Relaxed surfaces of Ca3ZrTi2Si3O15 (C2/c)

Miller indices refer to the conventional cell with roughly a = 6.6 Å, b = 8.8 Å, c = 21.6 Å, beta = 113.4°. A slab's termination, or an adsorbate's site, needn't be the most stable one. Unless it was free, the lattice is the bulk crystal's, which may come from another functional.

A (100) slab (24 Ca, 120 O, 24 Si, 16 Ti and 8 Zr atoms), relaxed in r2SCAN:
192
Lattice="8.7783 0 0 0 21.5174 0 0 0 26.4423" pbc="T T F"
O 3.898 1.347 7.56
O 4.88 12.106 7.56
O 3.628 7.821 7.74
O 5.151 18.58 7.74
O 5.027 4.487 7.818
O 3.752 15.246 7.818
O 1.883 10.072 8.029
O 6.896 20.831 8.029
O 8.21 2.012 8.211
O 6.835 6.596 8.17
O 0.568 12.771 8.211
O 1.943 17.355 8.17
O 1.955 3.211 8.251
O 0.549 5.446 8.32
O 8.075 8.885 8.32
O 6.823 13.97 8.251
O 8.229 16.205 8.32
O 0.703 19.643 8.32
Ca 5.761 2.277 8.364
Ca 3.017 13.036 8.364
Ca 3.018 5.544 8.48
Ca 5.76 16.303 8.48
Si 2.874 1.872 8.634
Ca 5.682 8.624 8.55
Si 2.71 8.789 8.633
Si 5.905 12.631 8.634
Ca 3.096 19.383 8.55
Si 6.069 19.548 8.633
Zr 8.678 0.012 8.672
Zr 0.1 10.771 8.672
Ti 0.21 3.622 8.815
Si 6.015 5.302 8.768
Ti 8.577 7.125 8.824
Ti 8.568 14.381 8.815
Si 2.764 16.061 8.768
Ti 0.202 17.884 8.824
O 1.828 0.718 9.189
O 6.95 11.477 9.189
O 7.104 4.228 9.38
O 1.593 7.784 9.36
O 1.674 14.987 9.38
O 7.185 18.543 9.36
O 3.767 9.456 9.707
O 5.012 20.215 9.707
O 3.822 2.463 9.873
O 5.035 6.025 9.893
O 4.956 13.222 9.873
O 3.743 16.783 9.893
O 0.61 3.377 10.634
O 8.129 6.87 10.601
O 0.526 10.75 10.605
O 8.168 14.135 10.634
O 0.649 17.629 10.601
O 8.253 21.509 10.605
O 6.27 1.742 11.044
O 2.558 5.234 10.984
O 6.262 8.763 10.972
O 2.509 12.501 11.044
O 6.22 15.993 10.984
O 2.517 19.521 10.972
Ti 4.443 2.27 11.619
Ti 4.335 13.028 11.619
O 3.729 0.557 11.734
Si 7.201 0.584 11.732
Ca 1.508 0.774 11.689
Si 1.657 4.091 11.722
Ti 4.412 5.814 11.689
Si 7.142 7.614 11.714
Zr 4.354 9.422 11.663
Si 1.577 11.343 11.732
O 5.049 11.316 11.734
Ca 7.27 11.532 11.689
Si 7.121 14.85 11.722
Ti 4.366 16.573 11.689
Si 1.637 18.373 11.714
Zr 4.424 20.181 11.663
O 5.038 4.045 11.783
Ca 7.314 4.009 11.774
Ca 1.453 7.312 11.753
O 3.679 7.511 11.798
Ca 1.465 14.767 11.774
O 3.74 14.803 11.783
Ca 7.325 18.071 11.753
O 5.099 18.27 11.798
O 2.555 2.882 12.335
O 2.461 10.117 12.323
O 6.223 13.641 12.335
O 6.318 20.875 12.323
O 6.221 6.441 12.381
O 2.557 17.199 12.381
O 8.213 8.27 12.734
O 0.566 19.029 12.734
O 8.19 1.297 12.807
O 0.648 4.816 12.773
O 0.588 12.055 12.807
O 8.13 15.575 12.773
O 3.801 5.526 13.635
O 4.977 16.284 13.635
O 5.038 2.006 13.67
O 4.955 9.311 13.709
O 3.741 12.765 13.67
O 3.823 20.07 13.709
O 1.832 0.382 14.061
O 6.944 3.94 14.107
O 1.929 7.465 14.12
O 6.946 11.14 14.061
O 1.834 14.699 14.107
O 6.85 18.223 14.12
O 0.71 10.07 14.645
O 8.069 20.829 14.645
Si 6.046 2.731 14.721
O 0.649 2.778 14.66
Ca 2.925 2.814 14.669
Si 2.812 6.238 14.71
O 8.118 6.265 14.709
Si 6.026 9.967 14.729
Ca 2.936 10.269 14.69
Si 2.732 13.49 14.721
O 8.13 13.536 14.66
Ca 5.854 13.573 14.669
O 0.66 17.024 14.709
Si 5.966 16.997 14.71
Si 2.752 20.725 14.729
Ca 5.842 21.028 14.69
Ti 0.023 1.008 14.753
Ti 0.054 4.553 14.823
Ca 5.897 6.049 14.753
Zr 0.035 8.159 14.78
Ti 8.755 11.767 14.753
Ti 8.724 15.311 14.823
Ca 2.881 16.807 14.753
Zr 8.743 18.918 14.78
O 1.881 5.081 15.398
O 6.898 15.839 15.398
O 6.947 1.589 15.459
O 6.906 8.819 15.47
O 1.831 12.347 15.459
O 1.873 19.577 15.47
O 5 3.446 15.808
O 3.864 6.831 15.838
O 5.038 10.711 15.841
O 3.779 14.205 15.808
O 4.915 17.59 15.838
O 3.74 21.47 15.841
O 0.646 0.798 16.549
O 8.133 11.556 16.549
O 8.211 4.359 16.569
O 0.567 15.118 16.569
O 0.623 8.125 16.735
O 8.156 18.884 16.735
O 2.715 2.595 17.062
O 2.796 9.797 17.082
O 6.063 13.353 17.062
O 5.982 20.555 17.082
O 6.217 6.104 17.253
O 2.561 16.863 17.253
Ti 4.599 3.201 17.627
Ti 4.591 10.456 17.618
Ti 4.179 13.959 17.627
Ti 4.187 21.214 17.618
Si 1.625 1.52 17.675
Si 7.153 12.279 17.675
Si 7.263 4.95 17.808
Zr 4.289 6.81 17.77
Si 1.679 8.792 17.809
Si 1.515 15.709 17.808
Zr 4.489 17.569 17.77
Si 7.099 19.551 17.809
Ca 7.485 8.957 17.892
Ca 1.293 19.716 17.892
Ca 7.407 1.278 17.962
Ca 1.371 12.037 17.962
O 4.938 1.376 18.122
Ca 1.372 4.545 18.079
O 5.093 8.696 18.122
O 3.84 12.135 18.122
Ca 7.406 15.304 18.079
O 3.686 19.455 18.122
O 6.344 3.611 18.192
O 3.821 4.81 18.231
O 2.434 14.37 18.192
O 4.957 15.569 18.231
O 2.446 0.227 18.273
O 6.332 10.985 18.273
O 2.506 7.509 18.413
O 6.272 18.268 18.413
O 0.637 2.335 18.624
O 8.141 13.094 18.624
O 0.762 9.76 18.703
O 8.017 20.518 18.703
O 8.287 5.475 18.883
O 0.491 16.234 18.883
